Relaxed structures: Fm-3m Cu(100) on Pnma Ir2Si(010)

6 cells of Cu(100) on 1 of Ir2Si(010), with [011] along [100]; the film is strained by +4.3% and +1.0% in the plane and −4.0% along its normal. The learned potential PET-MAD placed the film on the substrate, for up to three pairs of terminations. DFT then relaxed up to 6 Å on each side of the interface, with the rest of the substrate held and the rest of the film rigid, and the same atoms of each slab alone.

The interface (42 Cu, 24 Ir and 12 Si atoms), relaxed in r2SCAN+rVV10:
78
Lattice="5.2647 0 0 0 7.6457 0 0 0 35.84" pbc="T T F"
Si 3.662 4.52 6.923
Si 1.029 6.944 6.921
Ir 0.088 1.531 7.034
Ir 2.719 2.288 7.032
Ir 0.838 4.392 7.009
Ir 3.469 7.077 7.009
Si 4.168 0.748 8.921
Si 1.532 3.071 8.921
Ir 1.758 0.502 8.976
Ir 4.388 3.322 8.98
Ir 2.515 5.404 8.955
Ir 5.148 6.066 8.957
Ir 0.116 1.551 10.911
Ir 2.747 2.275 10.911
Ir 0.857 4.373 10.939
Si 3.695 4.596 10.94
Si 1.063 6.875 10.941
Ir 3.487 7.098 10.938
Ir 1.771 0.582 12.904
Si 4.178 0.781 12.917
Si 1.546 3.044 12.917
Ir 4.403 3.243 12.904
Ir 2.51 5.355 12.932
Ir 5.143 6.116 12.932
Ir 0.13 1.53 14.908
Ir 2.763 2.294 14.908
Ir 0.823 4.357 14.864
Ir 3.455 7.113 14.864
Si 3.709 4.613 14.96
Si 1.077 6.858 14.96
Ir 1.861 0.599 16.879
Si 4.294 0.719 16.911
Si 1.662 3.105 16.911
Ir 4.493 3.225 16.879
Ir 2.424 5.405 16.856
Ir 5.056 6.064 16.856
Cu 0.621 1.914 18.799
Cu 3.254 1.91 18.799
Cu 0.752 4.489 18.765
Cu 3.384 6.981 18.765
Cu 3.425 4.434 18.913
Cu 0.792 7.036 18.913
Cu 2.047 0.655 20.537
Cu 4.679 3.169 20.537
Cu 2.074 5.727 20.545
Cu 4.706 5.743 20.546
Cu 4.643 0.639 20.556
Cu 2.011 3.185 20.556
Cu 3.368 4.458 22.245
Cu 0.736 7.012 22.245
Cu 0.718 1.907 22.257
Cu 3.351 1.917 22.257
Cu 0.724 4.463 22.253
Cu 3.357 7.007 22.253
Cu 2.042 0.638 23.968
Cu 4.674 0.638 23.968
Cu 2.042 3.186 23.968
Cu 4.674 3.186 23.968
Cu 2.042 5.735 23.968
Cu 4.674 5.735 23.968
Cu 0.726 1.912 25.651
Cu 3.358 1.912 25.651
Cu 0.726 4.461 25.651
Cu 3.358 4.461 25.651
Cu 0.726 7.01 25.651
Cu 3.358 7.01 25.651
Cu 2.041 0.636 27.366
Cu 4.673 0.636 27.366
Cu 2.041 3.185 27.366
Cu 4.673 3.185 27.366
Cu 2.041 5.734 27.366
Cu 4.673 5.734 27.366
Cu 0.725 1.911 29.017
Cu 3.357 1.911 29.017
Cu 0.725 4.459 29.017
Cu 3.357 4.459 29.017
Cu 0.725 7.008 29.017
Cu 3.357 7.008 29.017

The slab of Pnma Ir2Si(010) alone (24 Ir and 12 Si atoms), relaxed in r2SCAN+rVV10:
36
Lattice="5.2647 0 0 0 7.6457 0 0 0 23.04" pbc="T T F"
Si 3.662 4.52 6.52
Si 1.029 6.944 6.517
Ir 0.088 1.531 6.63
Ir 2.719 2.288 6.629
Ir 0.838 4.392 6.606
Ir 3.469 7.077 6.606
Si 4.168 0.748 8.518
Si 1.532 3.071 8.518
Ir 1.758 0.502 8.573
Ir 4.388 3.322 8.577
Ir 2.515 5.404 8.552
Ir 5.148 6.066 8.554
Ir 0.116 1.551 10.507
Ir 2.747 2.275 10.508
Ir 0.857 4.373 10.535
Si 3.695 4.596 10.537
Si 1.063 6.875 10.538
Ir 3.487 7.098 10.535
Ir 1.774 0.577 12.51
Si 4.185 0.79 12.514
Si 1.552 3.035 12.515
Ir 4.407 3.248 12.51
Ir 2.519 5.347 12.533
Ir 5.151 6.124 12.533
Ir 0.116 1.561 14.516
Ir 2.748 2.264 14.516
Ir 0.869 4.343 14.462
Si 3.744 4.598 14.521
Si 1.112 6.872 14.521
Ir 3.502 7.128 14.461
Ir 1.82 0.565 16.429
Ir 4.452 3.259 16.43
Ir 2.567 5.359 16.42
Ir 5.199 6.111 16.419
Si 4.235 0.671 16.538
Si 1.603 3.154 16.538

The strained slab of Fm-3m Cu(100) alone (42 Cu atoms), relaxed in r2SCAN+rVV10:
42
Lattice="5.2647 0 0 0 7.6457 0 0 0 24" pbc="T T F"
Cu 0.711 1.912 6.904
Cu 3.344 1.912 6.904
Cu 0.711 4.461 6.905
Cu 3.344 4.461 6.904
Cu 0.711 7.009 6.905
Cu 3.344 7.009 6.904
Cu 2.028 0.638 8.552
Cu 4.66 0.638 8.552
Cu 2.028 3.187 8.552
Cu 4.66 3.186 8.552
Cu 2.028 5.735 8.552
Cu 4.66 5.735 8.553
Cu 0.712 1.912 10.273
Cu 3.344 1.912 10.273
Cu 0.712 4.461 10.273
Cu 3.344 4.461 10.273
Cu 0.712 7.009 10.273
Cu 3.344 7.01 10.273
Cu 2.028 0.638 12.002
Cu 4.66 0.638 12.002
Cu 2.028 3.187 12.002
Cu 4.66 3.187 12.002
Cu 2.028 5.735 12.002
Cu 4.66 5.735 12.002
Cu 0.712 1.913 13.684
Cu 3.344 1.913 13.684
Cu 0.712 4.461 13.684
Cu 3.344 4.461 13.684
Cu 0.712 7.01 13.684
Cu 3.344 7.01 13.684
Cu 2.027 0.637 15.4
Cu 4.659 0.637 15.4
Cu 2.027 3.185 15.4
Cu 4.659 3.185 15.4
Cu 2.027 5.734 15.4
Cu 4.659 5.734 15.4
Cu 0.711 1.911 17.05
Cu 3.344 1.911 17.05
Cu 0.711 4.46 17.05
Cu 3.344 4.46 17.05
Cu 0.711 7.008 17.05
Cu 3.344 7.008 17.05
